Relaxed structures from a DFT study of interstitial Cu at the perfect screw dislocation in Ge (Fd-3m)

They can include metastable forms and reference structures, such as a clean host or a free molecule. Learned potentials proposed many of the starting structures, and made any amorphous part.

The defect in the dipole's cell (CuGe576), relaxed in r2SCAN:
577
Lattice="21.2816 -19.7002 2.0054 20.7081 19.7002 -2.014 0 0 16.0607" pbc="T T T"
Ge 30.175 10.26 -1.018
Ge 27.84 9.492 -0.795
Ge 13.877 9.36 -0.693
Ge 25.505 6.251 -0.626
Ge 13.869 6.901 -0.646
Ge 16.192 10.208 -0.568
Ge 23.175 10.298 -0.59
Ge 25.489 13.598 -0.617
Ge 18.554 6.143 -0.497
Ge 20.868 6.99 -0.503
Ge 20.859 9.451 -0.531
Ge 16.189 12.67 -0.522
Ge 23.168 12.759 -0.523
Ge 18.503 13.514 -0.462
Ge 18.583 3.684 -0.367
Ge 18.487 15.974 -0.325
Ge 20.788 16.832 -0.313
Ge 20.713 19.287 -0.051
Ge 40.8 0.412 0.01
Ge 5.835 0.478 0.084
Ge 30.002 0.568 0.202
Ge 14.111 -2.938 0.357
Ge 5.713 2.926 0.376
Ge 36.063 3.631 0.395
Ge 27.909 -2.622 0.471
Ge 33.747 2.768 0.511
Ge 8.046 3.672 0.634
Ge 11.827 -6.291 0.738
Ge 11.833 -3.872 0.656
Ge 8.049 6.15 0.745
Ge 31.355 6.981 0.86
Ge 31.362 9.441 0.938
Ge 30.449 -9.384 1.029
Ge 30.441 -6.886 1.019
Ge 10.374 9.392 1.047
Ge 9.473 -6.98 1.074
Ge 10.371 6.931 1.106
Ge 28.986 3.876 1.24
Ge 29.001 6.293 1.181
Ge 32.78 -6.16 1.303
Ge 12.704 10.188 1.272
Ge 26.678 10.299 1.267
Ge 26.675 12.767 1.337
Ge 32.69 -3.687 1.432
Ge 7.063 -2.769 1.434
Ge 12.753 2.793 1.404
Ge 15.052 6.104 1.405
Ge 24.35 7.037 1.414
Ge 24.347 9.493 1.401
Ge 26.66 3.053 1.467
Ge 15.07 3.642 1.544
Ge 22.038 6.183 1.511
Ge 17.371 6.944 1.487
Ge 17.364 9.405 1.452
Ge 19.68 10.25 1.48
Ge 19.671 12.709 1.536
Ge 15.023 13.488 1.479
Ge 21.982 13.554 1.513
Ge 4.75 -3.634 1.559
Ge 22.059 3.721 1.632
Ge 35.046 -2.928 1.653
Ge 10.75 -0.565 1.668
Ge 26.536 0.636 1.67
Ge 19.754 2.867 1.673
Ge 21.951 16.012 1.665
Ge 34.954 -0.476 1.907
Ge 24.345 -0.36 1.907
Ge 19.83 0.412 1.945
Ge 17.532 -0.447 2.014
Ge 2.286 0.445 1.987
Ge 12.969 0.366 1.954
Ge 37.282 0.379 2
Ge 6.971 -0.335 2.114
Ge 24.5 -2.821 2.238
Ge 20.034 -16.831 2.277
Ge 22.34 -15.976 2.298
Ge 22.207 -3.674 2.254
Ge 17.582 -2.905 2.252
Ge 22.321 -13.516 2.436
Ge 19.963 -6.988 2.434
Ge 22.275 -6.134 2.447
Ge 15.279 -3.751 2.367
Ge 37.246 2.83 2.355
Ge 4.539 3.741 2.389
Ge 17.655 -12.758 2.474
Ge 24.635 -12.673 2.518
Ge 17.65 -10.295 2.525
Ge 19.968 -9.45 2.484
Ge 15.301 -6.208 2.515
Ge 15.334 -13.6 2.563
Ge 24.64 -10.21 2.557
Ge 10.623 -2.89 2.604
Ge 32.546 3.649 2.642
Ge 12.988 -9.49 2.728
Ge 26.959 -9.365 2.711
Ge 12.989 -7.04 2.733
Ge 26.978 -6.9 2.667
Cu 28.267 -2.448 2.731
Ge 30.076 0.582 2.846
Ge 9.199 3.008 2.768
Ge 32.548 6.117 2.788
Ge 9.101 0.598 3.047
Ge 30.177 10.272 3.005
Ge 29.338 -6.228 3.111
Ge 8.3 -6.124 3.154
Ge 30.199 2.99 3.153
Ge 11.554 6.101 3.191
Ge 33.993 -7.057 3.297
Ge 8.313 -3.65 3.277
Ge 11.554 3.634 3.318
Ge 27.847 7.03 3.255
Ge 13.871 9.389 3.327
Ge 27.846 9.489 3.254
Ge 25.513 6.241 3.42
Ge 13.876 6.924 3.376
Ge 16.193 10.216 3.448
Ge 23.169 10.29 3.43
Ge 25.482 13.585 3.387
Ge 27.837 -0.212 3.539
Ge 25.522 3.793 3.514
Ge 18.544 6.137 3.516
Ge 20.859 6.985 3.512
Ge 20.853 9.445 3.483
Ge 16.189 12.676 3.495
Ge 23.163 12.749 3.492
Ge 36.304 -3.75 3.615
Ge 31.771 -2.945 3.626
Ge 3.544 -2.83 3.627
Ge 16.259 2.821 3.608
Ge 18.57 3.675 3.647
Ge 18.501 13.523 3.556
Ge 38.605 -2.902 3.701
Ge 23.229 2.914 3.659
Ge 18.477 15.984 3.698
Ge 20.778 16.836 3.709
Ge 38.53 -0.444 3.946
Ge 23.28 0.456 3.927
Ge 29.582 -3.946 3.993
Ge 3.375 -0.386 3.985
Ge 20.997 -0.406 3.98
Ge 16.302 0.373 3.971
Ge 33.927 0.365 4.043
Ge 40.831 0.411 3.993
Ge 20.691 19.29 3.992
Ge 13.984 -0.489 4.088
Ge 5.632 0.462 4.064
Ge 21.047 -2.864 4.238
Ge 23.517 -16.802 4.278
Ge 18.853 -16.022 4.318
Ge 18.749 -3.722 4.276
Ge 25.698 -3.616 4.301
Ge 18.79 -6.181 4.432
Ge 14.107 -2.936 4.375
Ge 31.704 -0.569 4.351
Ge 5.708 2.924 4.394
Ge 36.06 3.648 4.427
Ge 18.831 -13.56 4.461
Ge 25.805 -13.504 4.527
Ge 21.148 -12.713 4.453
Ge 21.144 -10.25 4.495
Ge 16.481 -9.482 4.548
Ge 23.462 -9.403 4.544
Ge 16.477 -7.022 4.511
Ge 23.465 -6.935 4.488
Ge 14.167 -12.779 4.618
Ge 25.783 -6.081 4.605
Ge 11.775 -3.684 4.635
Ge 33.741 2.802 4.563
Ge 28.128 -12.699 4.71
Ge 14.167 -10.324 4.686
Ge 28.143 -10.246 4.736
Ge 11.781 -6.163 4.74
Ge 7.989 3.853 4.693
Ge 8.005 6.27 4.783
Ge 31.359 6.953 4.865
Ge 31.357 9.42 4.948
Ge 27.772 -2.411 5.025
Ge 30.512 -9.603 5.065
Ge 30.54 -7.193 5.066
Ge 9.466 -6.962 5.102
Ge 10.404 9.343 5.124
Ge 29.044 6.147 5.207
Ge 10.374 6.904 5.154
Ge 32.859 -6.328 5.317
Ge 29.046 3.664 5.284
Ge 12.718 10.178 5.332
Ge 26.658 10.322 5.282
Ge 7.07 -2.812 5.415
Ge 15.049 6.089 5.422
Ge 24.342 7.03 5.441
Ge 24.34 9.488 5.424
Ge 26.656 12.778 5.358
Ge 33.053 -3.903 5.458
Ge 12.758 2.757 5.454
Ge 26.699 2.943 5.501
Ge 22.029 6.184 5.527
Ge 17.367 6.94 5.505
Ge 17.363 9.403 5.467
Ge 19.68 10.25 5.495
Ge 15.038 13.477 5.515
Ge 21.988 13.562 5.527
Ge 4.753 -3.655 5.561
Ge 15.074 3.621 5.564
Ge 22.053 3.724 5.647
Ge 19.674 12.712 5.551
Ge 35.261 -2.934 5.686
Ge 9.064 0.55 5.689
Ge 26.831 0.488 5.729
Ge 19.747 2.868 5.686
Ge 21.96 16.022 5.679
Ge 35.188 -0.466 5.946
Ge 24.51 -0.392 5.927
Ge 19.81 0.411 5.934
Ge 17.528 -0.45 5.98
Ge 6.849 -0.385 5.979
Ge 37.442 0.389 6.018
Ge 12.844 0.323 6.117
Ge 2.283 0.443 6.056
Ge 20.041 -16.835 6.285
Ge 22.347 -15.988 6.307
Ge 22.202 -3.682 6.288
Ge 17.578 -2.906 6.263
Ge 24.506 -2.854 6.272
Ge 22.325 -13.529 6.448
Ge 15.276 -3.755 6.389
Ge 37.278 2.832 6.362
Ge 4.536 3.743 6.403
Ge 17.656 -12.751 6.493
Ge 24.639 -12.691 6.53
Ge 17.651 -10.29 6.542
Ge 19.968 -9.449 6.501
Ge 19.958 -6.99 6.452
Ge 15.3 -6.214 6.523
Ge 22.27 -6.141 6.463
Ge 15.337 -13.591 6.591
Ge 24.636 -10.233 6.564
Ge 29.572 -3.967 6.636
Ge 9.199 2.869 6.641
Ge 12.98 -9.492 6.712
Ge 26.965 -9.431 6.712
Ge 12.978 -7.032 6.697
Ge 26.977 -6.969 6.661
Ge 32.509 3.636 6.692
Ge 10.618 -3.021 6.767
Ge 32.525 6.112 6.814
Ge 29.356 -6.359 7.005
Ge 31.728 -0.662 6.987
Ge 30.173 10.254 7.013
Ge 10.718 -0.613 7.056
Ge 8.276 -6.122 7.18
Ge 11.539 6.074 7.226
Ge 27.837 7.028 7.215
Ge 27.838 9.481 7.235
Ge 8.269 -3.653 7.326
Ge 31.772 -3.084 7.34
Ge 30.197 2.862 7.321
Ge 11.514 3.61 7.32
Ge 34.009 -7.067 7.371
Ge 25.522 6.197 7.425
Ge 13.873 6.888 7.395
Ge 13.887 9.344 7.352
Ge 23.169 10.304 7.446
Ge 25.485 13.6 7.415
Ge 25.538 3.735 7.529
Ge 18.549 6.146 7.535
Ge 20.862 6.993 7.531
Ge 20.854 9.454 7.502
Ge 16.198 10.202 7.471
Ge 16.2 12.663 7.522
Ge 23.163 12.764 7.512
Ge 3.564 -2.832 7.635
Ge 16.273 2.83 7.634
Ge 18.509 13.515 7.576
Ge 36.358 -3.766 7.688
Ge 23.227 2.897 7.662
Ge 18.577 3.687 7.664
Ge 18.504 15.974 7.735
Ge 20.798 16.836 7.733
Ge 38.634 -2.902 7.761
Ge 27.87 -0.422 7.838
Ge 33.85 0.31 7.903
Ge 23.28 0.436 7.886
Ge 3.515 -0.384 8.008
Ge 20.975 -0.413 7.967
Ge 38.534 -0.447 8.016
Ge 16.436 0.383 7.976
Ge 40.812 0.417 8.038
Ge 20.716 19.291 7.982
Ge 14.179 -0.47 8.068
Ge 5.832 0.477 8.116
Ge 23.511 -16.799 8.304
Ge 18.872 -16.011 8.329
Ge 18.742 -3.719 8.297
Ge 25.788 -3.657 8.311
Ge 21.044 -2.868 8.262
Ge 30.057 0.54 8.282
Ge 18.78 -6.181 8.447
Ge 14.102 -2.935 8.388
Ge 28.167 -2.88 8.365
Ge 5.71 2.926 8.408
Ge 36.068 3.627 8.428
Ge 18.842 -13.554 8.473
Ge 21.155 -12.712 8.463
Ge 21.148 -10.252 8.506
Ge 16.465 -7.025 8.528
Ge 23.461 -6.951 8.493
Ge 33.753 2.755 8.546
Ge 25.808 -13.5 8.552
Ge 14.148 -12.772 8.638
Ge 16.473 -9.486 8.565
Ge 23.466 -9.412 8.552
Ge 25.783 -6.115 8.597
Ge 14.146 -10.303 8.7
Ge 11.826 -3.874 8.687
Ge 8.044 3.67 8.669
Ge 28.123 -12.674 8.78
Ge 28.134 -10.223 8.784
Ge 11.825 -6.293 8.769
Ge 8.047 6.147 8.784
Ge 31.35 6.968 8.89
Ge 31.357 9.431 8.968
Ge 30.492 -9.527 9.077
Ge 30.511 -7.085 9.07
Ge 9.471 -6.985 9.105
Ge 10.378 9.379 9.129
Ge 28.995 6.27 9.209
Ge 10.369 6.921 9.173
Ge 32.811 -6.208 9.332
Ge 28.989 3.846 9.267
Ge 12.709 10.176 9.316
Ge 26.676 10.297 9.293
Ge 12.75 2.793 9.449
Ge 15.053 6.102 9.446
Ge 24.351 7.029 9.437
Ge 24.346 9.487 9.427
Ge 26.674 12.765 9.366
Ge 32.85 -3.727 9.469
Ge 7.058 -2.768 9.465
Ge 26.713 2.888 9.523
Ge 22.038 6.177 9.537
Ge 17.369 6.945 9.523
Ge 17.365 9.405 9.492
Ge 19.679 10.252 9.516
Ge 15.023 13.48 9.52
Ge 21.98 13.562 9.548
Ge 4.745 -3.632 9.592
Ge 15.068 3.641 9.58
Ge 19.67 12.711 9.576
Ge 35.158 -2.945 9.683
Ge 10.746 -0.565 9.698
Ge 19.751 2.866 9.7
Ge 22.058 3.715 9.656
Ge 21.953 16.018 9.71
Ge 26.649 0.401 9.792
Ge 34.994 -0.492 9.934
Ge 24.374 -0.399 9.947
Ge 17.528 -0.448 10.04
Ge 12.964 0.367 9.99
Ge 19.827 0.411 9.969
Ge 37.307 0.38 10.029
Ge 2.289 0.45 10.021
Ge 6.969 -0.334 10.146
Ge 20.04 -16.828 10.307
Ge 22.345 -15.974 10.329
Ge 22.259 -3.691 10.281
Ge 17.57 -2.907 10.283
Ge 24.583 -2.846 10.277
Ge 15.27 -3.753 10.396
Ge 37.255 2.83 10.386
Ge 4.543 3.751 10.422
Ge 22.322 -13.516 10.466
Ge 17.655 -12.76 10.505
Ge 24.637 -12.676 10.547
Ge 19.969 -9.454 10.513
Ge 19.959 -6.992 10.462
Ge 15.298 -6.21 10.546
Ge 22.275 -6.149 10.471
Ge 15.335 -13.604 10.594
Ge 17.65 -10.297 10.555
Ge 24.639 -10.214 10.581
Ge 10.617 -2.89 10.634
Ge 26.956 -9.372 10.734
Ge 26.969 -6.913 10.666
Ge 29.332 -3.672 10.659
Ge 32.543 3.64 10.676
Ge 12.984 -9.496 10.758
Ge 12.986 -7.045 10.764
Ge 9.199 3.01 10.802
Ge 32.543 6.111 10.819
Ge 29.31 -6.136 10.939
Ge 30.086 0.584 10.923
Ge 30.175 10.27 11.032
Ge 9.099 0.6 11.079
Ge 8.298 -6.125 11.183
Ge 30.189 2.998 11.198
Ge 11.551 6.107 11.246
Ge 33.997 -7.071 11.337
Ge 8.31 -3.651 11.306
Ge 27.843 7.025 11.277
Ge 27.843 9.485 11.278
Ge 31.618 -2.93 11.445
Ge 11.551 3.637 11.366
Ge 25.517 6.215 11.428
Ge 13.876 6.927 11.416
Ge 13.869 9.392 11.372
Ge 25.485 13.586 11.416
Ge 25.529 3.757 11.51
Ge 18.545 6.135 11.546
Ge 20.86 6.983 11.538
Ge 20.856 9.444 11.512
Ge 16.191 10.217 11.487
Ge 23.169 10.296 11.451
Ge 16.182 12.677 11.538
Ge 23.165 12.754 11.519
Ge 16.258 2.819 11.638
Ge 18.494 13.524 11.594
Ge 36.3 -3.76 11.688
Ge 3.546 -2.826 11.666
Ge 23.227 2.902 11.677
Ge 18.568 3.675 11.674
Ge 38.599 -2.906 11.759
Ge 27.941 -0.353 11.787
Ge 18.465 15.985 11.751
Ge 20.77 16.838 11.753
Ge 23.272 0.445 11.94
Ge 3.376 -0.382 12.019
Ge 20.99 -0.412 11.998
Ge 38.533 -0.446 11.985
Ge 16.297 0.372 11.998
Ge 40.832 0.412 12.028
Ge 20.689 19.292 12.028
Ge 13.981 -0.492 12.118
Ge 33.954 0.365 12.056
Ge 5.634 0.469 12.098
Ge 21.053 -2.871 12.243
Ge 23.521 -16.796 12.31
Ge 18.86 -16.019 12.349
Ge 18.752 -3.726 12.293
Ge 31.737 -0.584 12.322
Ge 25.748 -3.624 12.383
Ge 14.1 -2.939 12.404
Ge 5.711 2.933 12.426
Ge 18.834 -13.558 12.492
Ge 21.151 -12.711 12.484
Ge 21.146 -10.248 12.525
Ge 16.477 -7.024 12.541
Ge 23.46 -6.94 12.511
Ge 18.792 -6.184 12.462
Ge 28.075 -2.78 12.512
Ge 36.062 3.648 12.455
Ge 25.809 -13.491 12.559
Ge 14.164 -12.784 12.649
Ge 16.48 -9.485 12.578
Ge 23.465 -9.404 12.572
Ge 25.78 -6.092 12.617
Ge 33.743 2.8 12.592
Ge 28.13 -12.677 12.743
Ge 14.165 -10.328 12.716
Ge 11.77 -3.685 12.664
Ge 7.991 3.867 12.723
Ge 28.133 -10.218 12.765
Ge 11.779 -6.164 12.77
Ge 8.002 6.288 12.811
Ge 31.357 6.959 12.894
Ge 30.462 -6.973 13.034
Ge 31.357 9.425 12.977
Ge 30.46 -9.439 13.061
Ge 9.465 -6.964 13.13
Ge 10.355 9.455 13.131
Ge 29.039 6.165 13.236
Ge 10.353 6.984 13.171
Ge 32.823 -6.297 13.322
Ge 29.035 3.69 13.32
Ge 26.66 10.322 13.307
Ge 32.812 -3.877 13.421
Ge 7.075 -2.809 13.445
Ge 24.339 7.039 13.441
Ge 24.34 9.493 13.437
Ge 12.694 10.215 13.355
Ge 26.658 12.778 13.385
Ge 12.764 2.75 13.485
Ge 26.682 2.983 13.523
Ge 15.054 6.088 13.454
Ge 22.031 6.183 13.549
Ge 17.371 6.938 13.536
Ge 17.367 9.401 13.499
Ge 19.684 10.248 13.524
Ge 15.006 13.493 13.541
Ge 4.76 -3.654 13.592
Ge 15.078 3.62 13.596
Ge 19.677 12.71 13.58
Ge 21.991 13.561 13.556
Ge 35.095 -2.939 13.682
Ge 9.067 0.554 13.719
Ge 19.745 2.867 13.709
Ge 22.05 3.722 13.665
Ge 21.968 16.021 13.708
Ge 26.778 0.556 13.755
Ge 24.482 -0.365 13.949
Ge 17.523 -0.453 14.002
Ge 35.167 -0.472 13.981
Ge 6.852 -0.382 14.009
Ge 19.801 0.41 13.951
Ge 2.283 0.447 14.089
Ge 37.428 0.38 14.05
Ge 12.849 0.319 14.151
Ge 20.045 -16.833 14.318
Ge 22.35 -15.983 14.34
Ge 22.202 -3.675 14.288
Ge 17.578 -2.908 14.281
Ge 24.493 -2.82 14.293
Ge 15.276 -3.758 14.412
Ge 37.272 2.827 14.392
Ge 4.539 3.753 14.435
Ge 22.329 -13.521 14.481
Ge 17.657 -12.749 14.523
Ge 19.972 -9.445 14.533
Ge 19.967 -6.984 14.484
Ge 22.282 -6.134 14.494
Ge 15.338 -13.59 14.621
Ge 24.643 -12.677 14.563
Ge 17.654 -10.288 14.573
Ge 24.638 -10.216 14.599
Ge 15.301 -6.215 14.552
Ge 12.979 -9.491 14.741
Ge 26.962 -9.397 14.746
Ge 12.979 -7.031 14.726
Ge 26.953 -6.928 14.682
Ge 29.202 -3.593 14.744
Ge 9.201 2.875 14.665
Ge 32.502 3.647 14.718
Ge 10.621 -3.019 14.798
Ge 32.524 6.121 14.842
Ge 29.258 -6.073 14.953
Ge 31.695 -0.608 14.966
Ge 10.72 -0.611 15.086
Ge 8.278 -6.12 15.209
Ge 11.535 6.093 15.224
Ge 27.836 7.043 15.247
Ge 31.565 -3.01 15.325
Ge 30.184 2.89 15.348
Ge 11.515 3.624 15.332
Ge 33.968 -7.027 15.393
Ge 8.273 -3.652 15.356
Ge 25.501 3.812 15.525
Ge 36.242 -3.749 15.698
Ge 3.57 -2.832 15.664
Ge 16.279 2.826 15.663
Ge 23.214 2.914 15.686
Ge 38.557 -2.903 15.784
Ge 27.75 -0.281 15.84
Ge 33.821 0.327 15.925
Ge 23.247 0.453 15.909
Ge 3.518 -0.384 16.038
Ge 20.953 -0.406 15.988
Ge 16.442 0.38 16.006
Ge 14.186 -0.475 16.098
Ge 38.515 -0.448 16.052
Ge 23.513 -16.794 16.336
Ge 18.739 -3.718 16.314
Ge 25.684 -3.601 16.331
Ge 21.035 -2.862 16.27
Ge 18.867 -16.013 16.359
Ge 18.841 -13.554 16.504
Ge 21.155 -12.707 16.494
Ge 21.152 -10.246 16.54
Ge 23.474 -6.932 16.537
Ge 18.783 -6.178 16.477
Ge 25.811 -13.487 16.584
Ge 16.474 -9.483 16.595
Ge 23.469 -9.397 16.59
Ge 16.468 -7.023 16.558
Ge 25.791 -6.066 16.637
Ge 14.148 -12.768 16.667
Ge 14.148 -10.3 16.729
Ge 28.126 -12.652 16.81
Ge 28.129 -10.195 16.811
